Relaxed surfaces of BaGeP2O8 (C2/m)

Miller indices refer to the conventional cell with roughly a = 7.9 Å, b = 5.1 Å, c = 7.7 Å, beta = 94.9°. A slab's termination, or an adsorbate's site, needn't be the most stable one. Unless it was free, the lattice is the bulk crystal's, which may come from another functional.

A (11-2) slab (4 Ba, 4 Ge, 32 O and 8 P atoms), relaxed in r2SCAN+rVV10:
48
Lattice="4.6962 0 0 -1.4494 11.176 0 0 0 27.1648" pbc="T T F"
O 1.546 5.729 8.071
O 0.415 10.371 8.208
O 2.921 1.465 8.586
O 3.357 4.044 8.666
P 1.983 4.687 9.043
P 1.996 0.34 9.172
Ba 1.306 8.149 9.233
Ge 4.2 2.539 9.292
O 1.048 3.475 9.269
O 0.58 1.006 9.438
O 2.22 5.43 10.406
O 1.022 11.008 10.545
O 3.517 8.402 10.794
O 3.724 2.478 11.035
O 0.153 4.559 11.728
O 0.723 7.147 11.731
Ba 0.072 0.043 12.017
P -0.707 7.681 12.049
Ge 1.642 5.542 12.15
P 3.964 3.438 12.253
O 3.139 6.528 12.553
O 2.575 3.986 12.664
O -0.591 8.724 13.195
O -0.194 2.612 13.387
O 2.132 0.507 13.778
O 1.079 5.572 13.97
O 2.609 10.309 14.501
O 2.046 7.768 14.612
P 1.221 10.857 14.912
Ge 3.543 8.754 15.015
Ba 1.866 3.077 15.148
P 1.196 6.614 15.116
O -0.235 7.148 15.433
O 0.336 9.737 15.437
O 2.91 0.641 16.13
O 1.667 5.893 16.371
O 4.163 3.287 16.62
O 2.964 8.866 16.759
O 1.358 2.113 17.726
Ge 2.434 0.581 17.873
Ba 3.878 6.147 17.932
O -0.56 10.821 17.896
P -0.059 2.78 17.993
P 3.201 9.609 18.122
O 1.828 10.252 18.499
O 3.713 1.655 18.579
O 0.074 3.925 18.957
O -1.058 8.567 19.094

A (101) slab (4 Ba, 4 Ge, 32 O and 8 P atoms), relaxed in r2SCAN+rVV10:
48
Lattice="5.09 0 0 0 11.5396 0 0 0 25.9728" pbc="T T F"
O 0 2.802 7.94
O 0 8.148 8.222
O 1.256 10.358 8.183
O 3.834 10.358 8.183
P 0 9.563 8.697
Ge 2.545 11.32 9.041
P 0 2.033 9.215
Ba 0 5.578 9.155
O 1.294 1.131 9.449
O 3.796 1.131 9.449
O 0 9.686 10.252
O 0 3.004 10.42
O 2.545 5.334 10.485
O 2.545 10.432 10.574
O 1.279 7.412 10.863
O 3.811 7.412 10.863
P 2.545 6.628 11.303
Ba 2.545 2.616 11.562
Ge 0 8.547 11.674
P 2.545 10.399 12.099
O 1.292 9.608 12.564
O 3.798 9.608 12.564
O 2.545 0.219 12.74
O 2.545 6.491 12.813
O 0 2.171 13.233
O 0 7.438 13.16
O 1.253 4.321 13.409
O 3.837 4.321 13.409
P 0 3.53 13.874
Ge 2.545 5.382 14.299
Ba 0 11.312 14.411
P 0 7.301 14.67
O 1.266 6.517 15.109
O 3.824 6.517 15.109
O 0 3.497 15.399
O 0 8.595 15.488
O 2.545 10.925 15.553
O 2.545 4.242 15.72
O 1.251 1.258 16.524
O 3.839 1.258 16.524
P 2.545 0.356 16.758
Ba 2.545 8.351 16.818
Ge 0 2.609 16.931
P 2.545 4.366 17.276
O 1.289 3.571 17.79
O 3.801 3.571 17.79
O 2.545 5.781 17.751
O 2.545 11.127 18.033

A (201) slab (8 Ba, 8 Ge, 64 O and 16 P atoms), relaxed in r2SCAN+rVV10 with the first 42 atoms held:
96
Lattice="9.3275 0 0 -2.7776 9.7937 0 0 0 29.2539" pbc="T T F"
O -0.242 1.238 12.446
O -0.945 3.716 12.446
O -1.63 6.135 12.446
O -2.333 8.613 12.446
P 3.148 0.893 12.747
P 1.76 5.79 12.747
Ge 0.642 2.827 12.945
O 6.029 4.355 12.886
Ge -0.747 7.724 12.945
O 4.64 9.252 12.886
O 4.583 1.3 13.004
O 3.194 6.197 13.004
P 7.463 4.762 13.143
P 6.075 9.659 13.143
O 2.229 1.938 13.444
O 1.526 4.417 13.444
O 0.84 6.835 13.444
O 0.137 9.314 13.444
Ba 3.965 3.77 14.627
O 7.907 4.888 14.594
Ba 2.577 8.667 14.627
O 6.518 9.785 14.594
O 0.024 2.652 14.66
O -1.365 7.549 14.66
O 7.091 0.705 15.81
O 6.405 3.123 15.81
O 5.702 5.601 15.81
O 5.016 8.02 15.81
P 0.467 2.778 16.111
P -0.922 7.675 16.111
O 4.737 1.343 16.25
O 3.348 6.24 16.25
Ge 7.289 4.712 16.309
Ge 5.9 9.609 16.309
O 1.902 3.185 16.368
O 0.513 8.082 16.368
P 6.171 1.75 16.507
P 4.782 6.647 16.507
O 0.234 1.405 16.808
O -0.452 3.823 16.808
O -1.155 6.302 16.808
O -1.841 8.72 16.808
O 4.222 3.657 7.735
O 3.573 8.897 7.747
Ba 6.212 9.729 8.269
O 1.742 1.8 8.981
O 1.023 4.244 9.019
O 0.259 6.702 9.005
O -0.226 9.197 8.997
P 4.395 3.932 9.164
P 3.182 8.892 9.187
O -0.574 2.323 9.505
O -2.043 7.622 9.505
O 4.954 0.293 9.554
Ge 1.761 5.844 9.607
Ge 3.268 1.006 9.65
P 0.815 2.876 9.716
O 3.426 5.146 9.68
O 2.607 7.541 9.736
P -0.563 7.828 9.719
O 5.707 4.347 9.802
O 4.013 2.619 10.046
O 4.409 9.217 10.064
Ba 6.583 2.037 11.182
O 1.258 2.991 11.181
Ba 5.252 6.7 11.178
O -0.12 7.895 11.184
O 2.706 0.712 11.302
O 1.303 5.667 11.304
O 5.239 6.769 17.95
O 6.613 1.931 17.951
Ba 2.737 0.606 18.072
O 6.662 4.542 18.07
Ba 1.29 5.736 18.076
O 5.284 9.446 18.073
O 5.306 0.024 19.208
O 2.133 3.22 19.19
P 7.105 4.609 19.535
O 3.935 4.896 19.518
O 0.835 8.089 19.452
P 5.727 9.561 19.538
Ge 6.052 1.637 19.604
Ge 4.781 6.593 19.647
O 3.116 7.291 19.574
O 0.567 0.32 19.749
O 4.366 2.35 19.699
O -0.742 4.815 19.749
P 3.36 3.545 20.067
P 2.147 8.505 20.09
O 6.283 5.735 20.249
O 5.519 8.193 20.235
O 7.578 0.843 20.273
O 6.768 3.24 20.257
Ba 0.33 2.708 20.985
O 2.969 3.54 21.507
O 2.32 8.78 21.519

A (001) slab (4 Ba, 4 Ge, 32 O and 8 P atoms), relaxed in r2SCAN+rVV10:
48
Lattice="5.09 0 0 0 7.8936 0 0 0 31.0946" pbc="T T F"
Ba 0 7.865 8.258
O 2.545 6.914 8.718
O 0 2.352 8.873
P 0 3.095 10.195
P 2.545 7.202 10.223
O 1.245 4.007 10.286
O 3.845 4.007 10.286
O 1.284 0.178 10.462
O 3.806 0.178 10.462
O 2.545 6.063 11.201
O 0 2.193 11.447
Ge 2.545 4.252 11.578
Ge 0 0.429 11.854
O 2.545 2.482 12.08
O 0 6.514 12.068
O 1.269 4.573 12.974
O 3.821 4.573 12.974
O 1.296 0.626 13.177
O 3.794 0.626 13.177
P 0 5.446 13.16
P 2.545 1.559 13.284
O 0 5.965 14.588
O 2.545 2.161 14.665
Ba 2.545 4.747 15.441
Ba 0 0.696 15.654
O 0 3.282 16.43
O 2.545 7.372 16.507
P 0 3.885 17.81
O 1.249 4.817 17.917
O 3.841 4.817 17.917
P 2.545 7.891 17.935
O 1.276 0.87 18.121
O 3.814 0.87 18.121
O 0 2.961 19.015
O 2.545 6.823 19.027
Ge 2.545 5.014 19.24
Ge 0 1.191 19.517
O 2.545 3.25 19.647
O 0 7.274 19.894
O 1.261 5.265 20.633
O 3.829 5.265 20.633
O 1.3 1.436 20.809
O 3.79 1.436 20.809
P 2.545 2.349 20.9
P 0 6.135 20.872
O 2.545 3.091 22.222
O 0 6.423 22.376
Ba 2.545 5.472 22.836

A (11-2) slab (6 Ba, 6 Ge, 48 O and 12 P atoms), relaxed in r2SCAN+rVV10 with the first 26 atoms held:
72
Lattice="4.6962 0 0 -1.4494 11.176 0 0 0 33.019" pbc="T T F"
O -0.252 2.718 13.411
O 2.19 0.402 13.754
O 1.132 5.548 13.939
O 2.051 7.758 14.634
O 2.656 10.327 14.707
Ba 1.938 3.12 15.046
Ge 3.561 8.708 15.046
P 1.212 10.839 14.987
P 1.214 6.577 15.105
O -0.23 7.088 15.385
O 0.376 9.657 15.458
O 2.743 0.691 16.153
O 1.686 5.837 16.338
O 4.128 3.521 16.681
O 3.07 8.667 16.866
O 1.347 2.27 17.634
O -0.708 10.878 17.561
P -0.097 2.782 17.914
Ge 2.252 0.651 17.973
Ba 3.876 6.239 17.973
P 3.152 9.696 18.032
O 1.708 10.208 18.312
O 3.763 1.6 18.385
O -0.015 3.811 19.08
O -1.073 8.957 19.265
O 1.369 6.641 19.608
O 1.563 5.708 7.999
O 0.444 10.371 8.221
O 2.922 1.477 8.594
O 3.376 4.061 8.704
P 1.983 4.699 9.012
P 2.006 0.344 9.184
Ba 1.298 8.137 9.218
Ge 4.218 2.534 9.285
O 1.064 3.478 9.257
O 0.582 0.999 9.43
O 2.159 5.509 10.351
O 1.021 11.028 10.564
O 3.503 8.431 10.791
O 3.791 2.459 11.039
O 0.114 4.612 11.688
O 0.715 7.198 11.753
P -0.728 7.711 12.049
Ba 0.037 0.033 12.074
Ge 1.621 5.578 12.11
P 3.946 3.479 12.213
O 2.522 3.984 12.537
O 3.131 6.537 12.526
O -0.649 8.748 13.203
O 1.766 0.611 19.816
O 2.683 2.821 20.493
O 3.291 5.374 20.482
P 1.867 5.879 20.806
Ge 4.193 3.781 20.909
Ba 1.08 9.325 20.945
P 1.845 1.648 20.97
O 0.402 2.16 21.266
O 1.003 4.746 21.331
O 2.022 6.9 21.98
O 2.31 0.927 22.228
O 3.343 9.507 22.455
O 3.655 3.849 22.668
O 0.535 8.359 23.589
Ge 1.595 6.824 23.734
Ba 4.515 1.222 23.801
O 0.053 5.881 23.762
P -0.889 9.015 23.835
P 3.83 4.659 24.007
O 2.438 5.297 24.315
O 2.892 7.881 24.425
O -0.776 10.164 24.798
O -0.446 3.651 25.02
